Relaxed structures: F-43m CdS(110) on Ia-3 Ho2O3(110)

6 cells of CdS(110) on 2 of Ho2O3(110), with [1-1-1] along [001]; the film is strained by +3.4% and +3.4% in the plane and −3.4% along its normal. The learned potential PET-MAD placed the film on the substrate, for up to three pairs of terminations. DFT then relaxed up to 6 Å on each side of the interface, with the rest of the substrate held and the rest of the film rigid, and the same atoms of each slab alone.

The interface (66 Cd, 80 Ho, 120 O and 66 S atoms), relaxed in r2SCAN+rVV10:
332
Lattice="6.0621 8.573 0 -12.1241 8.573 0 0 0 53.76" pbc="T T F"
O -5.2 5.097 7.346
Ho 1.711 5.082 7.31
O -3.722 7.93 7.279
O 5.371 7.931 7.279
O -7.019 9.366 7.28
O 2.074 9.366 7.28
O -8.231 13.67 7.346
Ho -1.32 13.655 7.31
O -0.445 5.47 7.479
Ho -1.734 7.216 7.539
Ho -7.79 11.469 7.514
Ho 1.304 11.469 7.514
O -3.476 14.043 7.479
Ho -4.764 15.79 7.539
O 2.014 3.032 7.606
O -1.018 11.605 7.606
O -2.653 3.249 7.674
Ho -4.87 9.745 7.703
Ho 4.224 9.745 7.703
O -5.684 11.822 7.674
Ho -4.736 6.539 8.909
Ho 4.357 6.539 8.909
O -9.849 8.485 8.928
O -0.756 8.485 8.928
O -7.084 6.332 9.045
O 2.009 6.332 9.045
O -0.491 2.248 9.207
Ho -1.49 4.251 9.173
Ho -7.604 8.553 9.24
Ho 1.489 8.553 9.24
O -3.522 10.822 9.207
Ho -4.521 12.824 9.173
O -2.542 6.285 9.319
O -5.573 14.859 9.319
Ho -10.451 10.581 9.53
Ho -1.358 10.581 9.53
O -5.378 8.656 9.571
O 3.715 8.656 9.571
O -8.128 10.746 9.554
O 0.965 10.746 9.554
Ho -1.327 7.343 10.942
Ho -4.358 15.916 10.942
O -2.55 3.222 10.994
O -5.048 5.572 10.97
O -5.581 11.795 10.994
O -8.079 14.145 10.97
O -0.475 5.216 11.075
O -3.506 13.789 11.075
Ho -1.342 1.348 11.155
O 2.035 3.442 11.248
Ho -7.377 5.638 11.173
Ho 1.716 5.639 11.173
Ho -4.373 9.921 11.155
O -0.997 12.015 11.248
O -8.261 7.784 11.314
O 0.833 7.784 11.314
O -11.285 9.36 11.333
O -2.192 9.36 11.333
Ho -4.73 3.365 11.396
Ho -7.761 11.938 11.396
O -5.214 8.567 12.72
O 3.879 8.567 12.72
Ho -1.712 4.426 12.8
O -2.309 6.666 12.808
Ho -4.743 12.998 12.8
O -5.34 15.239 12.808
Ho 1.516 2.143 13.04
Ho -4.547 6.43 13.04
Ho 4.547 6.43 13.04
O -8.371 10.397 12.952
O 0.722 10.397 12.952
Ho -1.516 10.716 13.04
O -0.722 2.463 13.129
O -3.753 11.036 13.129
O -6.784 6.194 13.273
O 2.309 6.194 13.273
Ho -7.381 8.434 13.281
Ho 1.712 8.434 13.281
O -3.879 4.292 13.361
O -6.91 12.865 13.361
Ho -1.319 0.933 14.656
O 2.183 3.49 14.731
O -0.848 5.078 14.741
Ho -4.35 9.506 14.656
O -0.848 12.063 14.731
O -3.879 13.651 14.741
O -11.132 9.421 14.819
O -2.039 9.421 14.819
Ho -1.712 7.223 14.896
Ho -7.774 11.51 14.896
Ho 1.319 11.51 14.896
Ho -4.743 15.797 14.896
O -8.624 7.648 14.974
O 0.468 7.648 14.974
Ho -7.774 5.497 15.137
Ho 1.319 5.497 15.137
O -4.023 7.323 15.052
O 5.07 7.323 15.052
O -6.531 9.651 15.062
O 2.562 9.651 15.062
O -3.753 4.203 16.432
O -6.784 12.776 16.432
O -0.992 2.098 16.52
Ho 1.319 2.282 16.512
O -4.023 10.671 16.52
Ho -1.712 10.855 16.512
O -6.531 6.57 16.665
O 2.562 6.57 16.665
Ho -1.516 4.287 16.753
Ho -7.578 8.573 16.753
Ho 1.515 8.573 16.753
O -8.624 10.576 16.841
O 0.469 10.576 16.841
Ho -4.546 12.86 16.753
Ho -4.35 6.291 16.993
O -2.039 6.475 16.985
Ho -7.381 14.864 16.993
O -5.07 15.048 16.985
O 0.722 4.37 17.073
O -2.309 12.943 17.073
Ho -4.35 3.076 18.368
O -8.625 7.495 18.444
O 0.469 7.495 18.444
Ho -7.381 11.649 18.368
O -6.531 9.498 18.532
O 2.562 9.498 18.532
O -11.132 9.823 18.453
O -2.039 9.823 18.453
Ho -1.319 1.349 18.609
Ho -7.381 5.636 18.609
Ho 1.712 5.636 18.609
Ho -4.35 9.922 18.609
O -4.023 7.725 18.686
O 5.07 7.725 18.686
O -2.183 3.495 18.764
O -5.214 5.083 18.774
Ho -10.805 7.64 18.849
Ho -1.712 7.64 18.849
O -5.214 12.069 18.764
O -8.245 13.656 18.774
O 0.846 4.286 20.143
Ho -7.801 8.707 20.204
Ho 1.325 8.725 20.249
O -8.372 10.955 20.233
O -2.163 12.86 20.182
O 0.715 10.967 20.256
O -2.313 6.129 20.403
O -5.333 14.677 20.381
Ho -7.58 14.995 20.431
Ho -4.537 6.418 20.47
O 2.317 6.764 20.514
Ho -10.601 10.706 20.472
Ho -1.505 10.702 20.495
O -6.787 6.745 20.58
O -0.707 1.939 20.687
Ho -1.3 4.175 20.673
O -9.963 8.559 20.729
O -3.755 10.471 20.686
Ho -4.33 12.726 20.674
O -0.849 8.572 20.793
Ho -7.354 5.212 22.139
Ho 1.737 5.273 22.087
O 5.173 7.786 22.116
O -6.926 9.366 22.122
O -3.9 7.741 22.228
O 2.219 9.424 22.184
O -8.109 13.71 22.179
O -5.084 5.164 22.285
Ho -7.748 11.545 22.318
O -2.528 3.386 22.43
Ho -1.673 7.266 22.438
Ho 1.297 11.514 22.407
O -5.549 11.933 22.383
Ho -4.799 15.804 22.361
O 2.063 3.053 22.507
O -0.473 5.37 22.498
Ho -4.761 9.776 22.538
O -1.034 11.595 22.541
O -3.476 13.966 22.508
Ho -1.675 1.25 22.583
O -9.853 8.728 23.534
O 2.092 6.591 23.718
Ho 4.307 6.672 23.812
O -0.692 8.596 23.842
Ho -4.723 6.625 23.923
Ho -1.508 4.282 24.048
Ho -7.676 8.551 24.01
O -3.52 10.792 24.017
Ho -4.488 12.925 24.045
O -7.029 6.362 24.085
O -5.763 14.612 24.108
O -0.392 2.373 24.234
Ho 1.557 8.633 24.201
O -2.61 6.183 24.255
O 3.876 8.744 24.372
Ho -10.326 10.602 24.352
O -7.988 10.738 24.37
O 0.889 10.78 24.385
O -5.483 8.641 24.451
Ho -1.249 10.532 24.479
Cd -4.421 9.912 25.853
Cd -1.717 1.491 26.131
S 2.619 4.099 26.325
Cd -7.686 6.184 26.291
S -2.947 12.652 26.333
S -2.881 3.853 26.408
Cd -2.113 6.284 26.531
S -8.92 8.447 26.58
Cd -7.85 10.801 26.624
S 2.581 8.242 26.811
S -2.589 8.659 26.899
Cd 3.733 6.15 27.234
S -0.129 1.713 28.208
S -5.96 6.124 28.21
S -5.893 10.523 28.164
S -0.176 10.563 28.21
Cd -4.584 3.826 28.308
S -0.221 6.127 28.345
Cd -4.485 12.726 28.332
Cd 1.094 3.95 28.389
Cd -10.725 8.253 28.361
S -6.152 14.696 28.359
Cd -4.521 8.18 28.511
Cd 0.972 8.404 28.688
Cd -7.586 6.157 30.248
Cd -1.655 1.786 30.304
Cd -7.697 10.419 30.328
Cd -1.592 10.515 30.261
S -9.187 12.528 30.26
S -3.073 3.938 30.378
Cd -1.707 6.09 30.398
S 2.961 8.236 30.402
S -9.098 8.268 30.357
S -3.044 12.652 30.395
Cd -7.75 14.68 30.441
S -3.002 8.32 30.505
S -0.056 1.842 32.347
Cd -4.683 3.985 32.348
Cd 1.379 3.985 32.348
S -6.118 6.128 32.347
S -0.056 6.128 32.347
Cd -10.745 8.272 32.348
Cd -4.683 8.272 32.348
Cd 1.379 8.272 32.348
S -6.118 10.415 32.347
S -0.056 10.415 32.347
Cd -4.683 12.558 32.348
S -6.118 14.701 32.347
Cd -1.652 1.842 34.349
S -3.087 3.985 34.348
Cd -7.714 6.129 34.349
Cd -1.652 6.129 34.349
S -9.149 8.272 34.348
S -3.087 8.272 34.348
S 2.975 8.272 34.348
Cd -7.714 10.415 34.349
Cd -1.652 10.415 34.349
S -9.149 12.558 34.348
S -3.087 12.558 34.348
Cd -7.714 14.702 34.349
S -0.056 1.842 36.35
S -6.118 6.128 36.35
S -0.056 6.128 36.35
S -6.118 10.415 36.35
S -0.056 10.415 36.35
S -6.118 14.701 36.35
Cd -4.683 3.985 36.351
Cd 1.379 3.985 36.351
Cd -10.745 8.272 36.351
Cd -4.683 8.272 36.351
Cd 1.379 8.272 36.351
Cd -4.683 12.558 36.351
Cd -1.652 1.842 38.352
S -3.087 3.985 38.351
Cd -7.714 6.129 38.352
Cd -1.652 6.129 38.352
S -9.149 8.272 38.351
S -3.087 8.272 38.351
S 2.975 8.272 38.351
Cd -7.714 10.415 38.352
Cd -1.652 10.415 38.352
S -9.149 12.558 38.351
S -3.087 12.558 38.351
Cd -7.714 14.702 38.352
S -0.056 1.842 40.352
Cd -4.683 3.985 40.354
Cd 1.379 3.985 40.354
S -6.118 6.128 40.352
S -0.056 6.128 40.352
Cd -10.745 8.272 40.354
Cd -4.683 8.272 40.354
Cd 1.379 8.272 40.354
S -6.118 10.415 40.352
S -0.056 10.415 40.352
Cd -4.683 12.558 40.354
S -6.118 14.701 40.352
Cd -1.69 1.828 42.295
Cd -7.752 6.115 42.295
Cd -1.69 6.115 42.295
Cd -7.752 10.401 42.295
Cd -1.69 10.401 42.295
Cd -7.752 14.688 42.295
S -3.121 3.971 42.375
S -9.183 8.258 42.375
S -3.121 8.258 42.375
S 2.941 8.258 42.375
S -9.183 12.544 42.375
S -3.121 12.544 42.375
S -0.09 1.815 44.321
S -6.152 6.102 44.321
S -0.09 6.102 44.321
S -6.152 10.388 44.321
S -0.09 10.388 44.321
S -6.152 14.675 44.321
Cd -4.73 3.958 44.445
Cd 1.332 3.958 44.445
Cd -10.792 8.245 44.445
Cd -4.73 8.245 44.445
Cd 1.332 8.245 44.445
Cd -4.73 12.532 44.445
Cd -2.1 1.81 45.832
Cd -8.162 6.096 45.832
Cd -2.1 6.096 45.832
Cd 3.963 6.096 45.832
Cd -8.162 10.383 45.832
Cd -2.1 10.383 45.832
S -3.192 3.954 46.434
S -9.254 8.241 46.434
S -3.192 8.241 46.434
S 2.871 8.241 46.434
S -9.254 12.527 46.434
S -3.192 12.527 46.434

The strained slab of F-43m CdS(110) alone (66 Cd and 66 S atoms), relaxed in r2SCAN+rVV10:
132
Lattice="6.0621 8.573 0 -12.1241 8.573 0 0 0 33.6" pbc="T T F"
S -3.184 4 6.718
S -9.247 8.286 6.719
S -3.182 8.285 6.719
S 2.876 8.286 6.718
S -9.248 12.573 6.718
S -3.19 12.574 6.716
Cd -2.093 1.857 7.313
Cd -8.154 6.144 7.313
Cd -2.091 6.143 7.315
Cd 3.968 6.144 7.313
Cd -8.155 10.431 7.314
Cd -2.095 10.435 7.31
Cd -4.724 3.995 8.71
Cd 1.339 3.995 8.71
Cd -10.786 8.281 8.71
Cd -4.723 8.281 8.709
Cd 1.337 8.283 8.71
Cd -4.725 12.568 8.71
S -0.084 1.851 8.83
S -6.146 6.137 8.829
S -0.083 6.138 8.832
S -6.147 10.423 8.831
S -0.087 10.426 8.827
S -6.147 14.711 8.83
S -3.118 3.986 10.776
S -9.18 8.271 10.776
S -3.119 8.273 10.777
S 2.943 8.273 10.775
S -9.181 12.559 10.777
S -3.119 12.559 10.775
Cd -1.686 1.843 10.854
Cd -7.747 6.129 10.854
Cd -1.686 6.129 10.854
Cd -7.748 10.415 10.854
Cd -1.685 10.416 10.853
Cd -7.748 14.702 10.854
S -0.052 1.834 12.797
Cd -4.678 3.978 12.798
Cd 1.384 3.978 12.798
S -6.114 6.121 12.797
S -0.052 6.121 12.797
Cd -10.74 8.264 12.798
Cd -4.678 8.264 12.798
Cd 1.384 8.264 12.798
S -6.114 10.407 12.797
S -0.052 10.407 12.797
Cd -4.678 12.551 12.798
S -6.114 14.694 12.797
Cd -1.647 1.835 14.8
S -3.083 3.978 14.799
Cd -7.709 6.121 14.8
Cd -1.647 6.121 14.8
S -9.145 8.264 14.799
S -3.083 8.264 14.799
S 2.979 8.264 14.799
Cd -7.709 10.408 14.8
Cd -1.647 10.408 14.8
S -9.145 12.55 14.799
S -3.083 12.55 14.799
Cd -7.709 14.694 14.8
S -0.052 1.834 16.8
Cd -4.678 3.978 16.801
Cd 1.384 3.978 16.801
S -6.114 6.121 16.8
S -0.052 6.121 16.8
Cd -10.74 8.264 16.801
Cd -4.678 8.264 16.801
Cd 1.384 8.264 16.801
S -6.114 10.407 16.8
S -0.052 10.407 16.8
Cd -4.678 12.551 16.801
S -6.114 14.694 16.8
Cd -1.647 1.835 18.803
S -3.083 3.978 18.801
Cd -7.709 6.121 18.803
Cd -1.647 6.121 18.803
S -9.145 8.264 18.801
S -3.083 8.264 18.801
S 2.979 8.264 18.801
Cd -7.709 10.408 18.803
Cd -1.647 10.408 18.803
S -9.145 12.55 18.801
S -3.083 12.55 18.801
Cd -7.709 14.694 18.803
S -0.052 1.834 20.803
Cd -4.678 3.978 20.804
Cd 1.384 3.978 20.804
S -6.114 6.121 20.803
S -0.052 6.121 20.803
Cd -10.74 8.264 20.804
Cd -4.678 8.264 20.804
Cd 1.384 8.264 20.804
S -6.114 10.407 20.803
S -0.052 10.407 20.803
Cd -4.678 12.551 20.804
S -6.114 14.694 20.803
Cd -1.685 1.821 22.745
Cd -7.747 6.107 22.745
Cd -1.685 6.107 22.745
Cd -7.747 10.394 22.745
Cd -1.685 10.394 22.745
Cd -7.747 14.68 22.745
S -3.117 3.963 22.825
S -9.179 8.25 22.825
S 2.945 8.25 22.825
S -3.117 8.25 22.825
S -9.179 12.537 22.825
S -3.117 12.537 22.825
S -0.085 1.808 24.772
S -6.147 6.094 24.772
S -0.085 6.094 24.772
S -6.147 10.381 24.772
S -0.085 10.381 24.772
S -6.147 14.667 24.772
Cd -4.726 3.951 24.895
Cd 1.337 3.951 24.895
Cd -10.787 8.237 24.895
Cd -4.726 8.237 24.895
Cd 1.337 8.237 24.895
Cd -4.726 12.524 24.895
Cd -2.095 1.802 26.283
Cd -8.157 6.089 26.283
Cd -2.095 6.089 26.283
Cd 3.967 6.089 26.283
Cd -8.157 10.375 26.283
Cd -2.095 10.375 26.283
S -3.187 3.947 26.884
S -9.249 8.233 26.884
S -3.187 8.233 26.884
S 2.875 8.233 26.884
S -9.249 12.52 26.884
S -3.187 12.52 26.884

The interface (66 Cd, 80 Ho, 120 O and 66 S atoms), relaxed in r2SCAN+rVV10:
332
Lattice="6.0621 8.573 0 -12.1241 8.573 0 0 0 53.76" pbc="T T F"
O 0.842 4.227 7.145
O -2.189 12.8 7.145
O -8.315 10.906 7.204
O 0.778 10.906 7.204
Ho -7.83 8.787 7.323
Ho 1.264 8.787 7.323
O -2.484 5.887 7.357
O -6.668 6.913 7.392
O 2.425 6.913 7.392
O -5.515 14.46 7.357
Ho 1.524 2.198 7.506
Ho -4.517 6.477 7.544
Ho 4.576 6.478 7.544
Ho -1.507 10.771 7.506
O -0.674 1.921 7.714
Ho -1.246 4.128 7.694
O -3.705 10.494 7.714
Ho -4.277 12.701 7.694
O -9.868 8.585 7.758
O -0.775 8.585 7.758
Ho -7.388 5.299 8.865
Ho 1.705 5.299 8.865
O -5.087 5.184 9.143
O -3.882 7.761 9.115
O 5.211 7.761 9.115
O -8.118 13.757 9.143
Ho -1.695 7.21 9.19
O -6.921 9.364 9.168
O 2.172 9.364 9.168
Ho -4.726 15.783 9.19
Ho -7.758 11.539 9.258
Ho 1.335 11.539 9.258
O 2.053 3.067 9.436
O -2.546 3.356 9.411
O -0.467 5.348 9.405
O -0.978 11.64 9.436
O -5.577 11.929 9.411
O -3.498 13.921 9.405
Ho -1.675 1.241 9.519
Ho -4.706 9.814 9.519
O -9.826 8.477 10.829
O -0.733 8.477 10.829
O -7.064 6.371 10.902
O 2.029 6.371 10.902
Ho -4.75 6.563 10.945
Ho 4.343 6.563 10.945
O -0.46 2.288 11.096
O -3.491 10.861 11.096
Ho -1.501 4.295 11.168
O -2.557 6.288 11.234
Ho -7.582 8.571 11.18
Ho 1.511 8.571 11.18
Ho -4.532 12.868 11.168
O -5.588 14.861 11.234
Ho -10.403 10.588 11.396
Ho -1.31 10.588 11.396
O -8.098 10.78 11.392
O 0.996 10.78 11.392
O -5.326 8.642 11.494
O 3.767 8.642 11.494
Ho -10.412 7.362 12.806
Ho -1.319 7.362 12.806
O -2.562 3.208 12.882
O -5.07 5.537 12.892
O -5.593 11.782 12.882
O -8.101 14.11 12.892
Ho -1.319 1.349 13.047
O -0.469 5.212 12.97
Ho -7.381 5.636 13.047
Ho 1.712 5.636 13.047
Ho -4.35 9.922 13.047
O -3.5 13.785 12.97
O 2.039 3.439 13.124
O -0.992 12.012 13.124
O -8.245 7.782 13.203
O 0.848 7.782 13.203
O -11.276 9.37 13.212
O -2.183 9.37 13.212
Ho -4.743 3.354 13.288
Ho -7.774 11.927 13.288
O -5.214 8.567 14.583
O 3.879 8.567 14.583
Ho -1.712 4.426 14.663
O -2.309 6.666 14.671
Ho -4.743 12.998 14.663
O -5.34 15.239 14.671
O -8.371 10.397 14.815
O 0.722 10.397 14.815
Ho 1.516 2.143 14.903
Ho -4.547 6.43 14.903
Ho 4.547 6.43 14.903
Ho -1.516 10.716 14.903
O -0.722 2.463 14.991
O -3.753 11.036 14.991
O -6.784 6.194 15.136
O 2.309 6.194 15.136
Ho -7.381 8.434 15.144
Ho 1.712 8.434 15.144
O -3.879 4.292 15.224
O -6.91 12.865 15.224
Ho -1.319 0.933 16.519
Ho -4.35 9.506 16.519
O 2.183 3.49 16.594
O -0.848 5.078 16.604
O -0.848 12.063 16.594
O -3.879 13.651 16.604
O -11.132 9.421 16.682
O -2.039 9.421 16.682
Ho -1.712 7.223 16.759
O -8.624 7.648 16.837
O 0.468 7.648 16.837
Ho -7.774 11.51 16.759
Ho 1.319 11.51 16.759
Ho -4.743 15.797 16.759
O -4.023 7.323 16.915
O 5.07 7.323 16.915
O -6.531 9.651 16.925
O 2.562 9.651 16.925
Ho -7.774 5.497 17
Ho 1.319 5.497 17
O -3.753 4.203 18.295
O -6.784 12.776 18.295
O -0.992 2.098 18.383
Ho 1.319 2.282 18.375
O -4.023 10.671 18.383
Ho -1.712 10.855 18.375
O -6.531 6.57 18.527
O 2.562 6.57 18.527
Ho -1.516 4.287 18.616
Ho -7.578 8.573 18.616
Ho 1.515 8.573 18.616
Ho -4.546 12.86 18.616
O -8.624 10.576 18.704
O 0.469 10.576 18.704
O -2.039 6.475 18.848
O -5.07 15.048 18.848
O 0.722 4.37 18.936
Ho -4.35 6.291 18.856
O -2.309 12.943 18.936
Ho -7.381 14.864 18.856
Ho 1.698 11.631 20.225
Ho -7.37 11.677 20.234
O -8.624 7.487 20.298
O 0.463 7.489 20.308
O -11.117 9.792 20.308
O -2.063 9.855 20.331
Ho -1.322 1.31 20.426
O -6.516 9.507 20.369
O 2.562 9.485 20.387
Ho -7.384 5.63 20.462
Ho 1.732 5.641 20.502
O 5.106 7.72 20.517
Ho -4.355 9.956 20.518
O -2.189 3.497 20.588
O -5.214 5.064 20.613
O -4.004 7.722 20.561
O -8.249 13.685 20.596
Ho -1.716 7.692 20.676
O -5.191 12.095 20.703
Ho -4.734 16.196 20.71
O -8.411 10.91 22.028
O -2.224 12.9 22.043
Ho -7.726 8.688 22.072
Ho 1.323 8.708 22.115
O 0.702 10.952 22.067
O 0.871 4.343 22.208
O -2.215 6.17 22.288
Ho -4.549 6.382 22.346
Ho -10.605 10.697 22.332
O -5.313 14.696 22.327
Ho -1.364 4.135 22.443
Ho 4.528 6.508 22.379
O -6.74 6.722 22.36
O 2.309 6.754 22.423
Ho -1.515 10.793 22.382
O -0.707 1.955 22.451
O -9.908 8.57 22.706
O -0.886 8.651 22.659
O -3.787 10.505 22.683
Ho -4.361 12.726 22.775
O -8.151 13.47 23.632
O 2.344 9.439 23.848
O -6.747 9.48 23.823
O -2.599 3.396 23.949
Ho -7.312 5.212 23.9
O -3.954 7.769 23.918
O 5.319 7.95 23.916
Ho 1.839 5.236 23.997
Ho -1.749 7.359 24.048
O -5.041 5.127 24.148
Ho -7.821 11.433 24.065
Ho 1.316 11.477 24.143
Ho -4.78 15.807 24.104
Ho -1.731 1.324 24.222
O -0.924 11.685 24.252
Ho -4.776 9.718 24.431
O -10.075 11.367 24.375
O -3.373 14.059 24.367
O -5.593 11.87 24.536
O 0.083 6.436 24.807
Cd -4.558 6.471 25.911
S -7.031 7.137 26.25
S -2.654 8.479 26.479
Cd -6.218 12.684 26.535
Cd 1.694 2.498 26.553
S -0.855 2.607 26.595
Cd 0.013 7.767 26.593
S 1.11 10.068 26.628
S -8.816 13.051 26.6
Cd -2.868 14.026 26.664
S -5.185 14.918 26.721
Cd 3.386 9.674 27.434
S -3.938 5.126 28.193
S -5.797 10.752 28.238
Cd -1.478 4.406 28.347
Cd -7.343 8.625 28.301
S -2.02 12.294 28.349
S -9.815 9.454 28.441
Cd -3.281 10.04 28.387
Cd 0.47 11.741 28.427
S 0.216 6.33 28.624
Cd 2.711 5.731 28.662
Cd -5.443 16.162 28.847
S 4.14 7.855 28.857
S -0.863 2.962 30.443
Cd -4.38 6.506 30.351
S -6.876 7.229 30.42
S 1.087 10.147 30.423
Cd -6.33 12.175 30.359
Cd -0.384 8.012 30.479
S -2.874 8.621 30.471
Cd -10.47 10.877 30.475
Cd -2.361 13.736 30.466
S -4.867 14.319 30.523
S -8.821 12.821 30.61
Cd 3.568 9.579 30.695
Cd -1.368 4.433 32.471
S -3.867 5.072 32.47
Cd 2.674 5.862 32.471
S 0.175 6.501 32.47
S 4.216 7.93 32.47
Cd -7.43 8.72 32.471
S -9.929 9.359 32.47
Cd -3.388 10.149 32.471
S -5.887 10.788 32.47
Cd 0.653 11.578 32.471
S -1.846 12.217 32.47
Cd -5.409 15.864 32.471
S -0.836 2.929 34.472
Cd -4.399 6.577 34.473
S -6.898 7.216 34.472
Cd -0.357 8.005 34.473
S -2.856 8.645 34.472
Cd 3.684 9.434 34.473
S 1.185 10.073 34.472
Cd -10.461 10.863 34.473
Cd -6.419 12.292 34.473
S -8.918 12.931 34.472
Cd -2.378 13.721 34.473
S -4.877 14.36 34.472
Cd -1.368 4.433 36.474
S -3.867 5.072 36.473
Cd 2.674 5.862 36.474
S 0.175 6.501 36.473
S 4.216 7.93 36.473
Cd -7.43 8.72 36.474
S -9.929 9.359 36.473
Cd -3.388 10.149 36.474
S -5.887 10.788 36.473
Cd 0.653 11.578 36.474
S -1.846 12.217 36.473
Cd -5.409 15.864 36.474
S -0.836 2.929 38.474
Cd -4.399 6.577 38.476
S -6.898 7.216 38.474
Cd -0.357 8.005 38.476
S -2.856 8.645 38.474
Cd 3.684 9.434 38.476
S 1.185 10.073 38.474
Cd -10.461 10.863 38.476
Cd -6.419 12.292 38.476
S -8.918 12.931 38.474
Cd -2.378 13.721 38.476
S -4.877 14.36 38.474
Cd -1.368 4.433 40.477
S -3.867 5.072 40.476
Cd 2.674 5.862 40.477
S 0.175 6.501 40.476
S 4.216 7.93 40.476
Cd -7.43 8.72 40.477
S -9.929 9.359 40.476
Cd -3.388 10.149 40.477
S -5.887 10.788 40.476
Cd 0.653 11.578 40.477
S -1.846 12.217 40.476
Cd -5.409 15.864 40.477
Cd -4.398 6.617 42.419
Cd -0.357 8.046 42.419
Cd 3.684 9.475 42.419
Cd -10.46 10.903 42.419
Cd -6.419 12.332 42.419
Cd -2.378 13.761 42.419
S -0.834 2.966 42.498
S -6.896 7.253 42.498
S -2.854 8.681 42.498
S 1.187 10.11 42.498
S -8.917 12.968 42.498
S -4.875 14.397 42.498
S -3.853 5.113 44.445
S 0.189 6.542 44.445
S 4.23 7.971 44.445
S -9.915 9.399 44.445
S -5.873 10.828 44.445
S -1.832 12.257 44.445
Cd -1.358 4.487 44.569
Cd 2.683 5.916 44.569
Cd -7.42 8.773 44.569
Cd -3.379 10.202 44.569
Cd 0.663 11.631 44.569
Cd -5.4 15.918 44.569
Cd 1.544 2.723 45.956
Cd -4.518 7.01 45.956
Cd -0.476 8.439 45.956
Cd 3.565 9.867 45.956
Cd -6.538 12.725 45.956
Cd -2.497 14.154 45.956
S -0.841 3.038 46.557
S -6.904 7.324 46.557
S -2.862 8.753 46.557
S 1.179 10.182 46.557
S -8.924 13.04 46.557
S -4.883 14.469 46.557
